Relaxed surfaces of BiGaSe3 (Ama2)

Miller indices refer to the conventional cell with roughly a = 4.1 Å, b = 24.0 Å, c = 6.6 Å. A slab's termination, or an adsorbate's site, needn't be the most stable one. Unless it was free, the lattice is the bulk crystal's, which may come from another functional.

A (010) slab (2 Bi, 2 Ga and 6 Se atoms), relaxed in r2SCAN+rVV10:
10
Lattice="4.0485 0 0 0 6.5227 0 0 0 22.6046" pbc="T T F"
Se 1.012 1.876 7.259
Se 3.036 5.186 7.777
Ga 3.036 2.888 8.334
Bi 1.012 6.513 9.355
Se 3.036 1.844 10.498
Se 1.012 5.105 12.106
Bi 3.036 3.252 13.25
Ga 1.012 6.149 14.271
Se 1.012 1.924 14.828
Se 3.036 5.138 15.345

A (010) slab (4 Bi, 4 Ga and 12 Se atoms), relaxed in r2SCAN+rVV10 with the first 12 atoms held:
20
Lattice="4.0485 0 0 0 6.5227 0 0 0 33.6905" pbc="T T F"
Se 3.036 1.834 10.509
Se 1.012 5.095 12.096
Bi 3.036 3.229 13.264
Ga 1.012 6.167 14.289
Se 1.012 1.953 14.929
Se 3.036 5.125 15.375
Se 1.012 5.125 18.316
Se 3.036 1.953 18.762
Ga 3.036 6.167 19.401
Bi 1.012 3.229 20.427
Se 3.036 5.095 21.595
Se 1.012 1.834 23.182
Se 1.012 1.877 7.268
Se 3.036 5.179 7.789
Ga 3.036 2.88 8.343
Bi 1.012 6.506 9.365
Bi 3.036 6.506 24.326
Ga 1.012 2.88 25.348
Se 1.012 5.179 25.902
Se 3.036 1.877 26.422
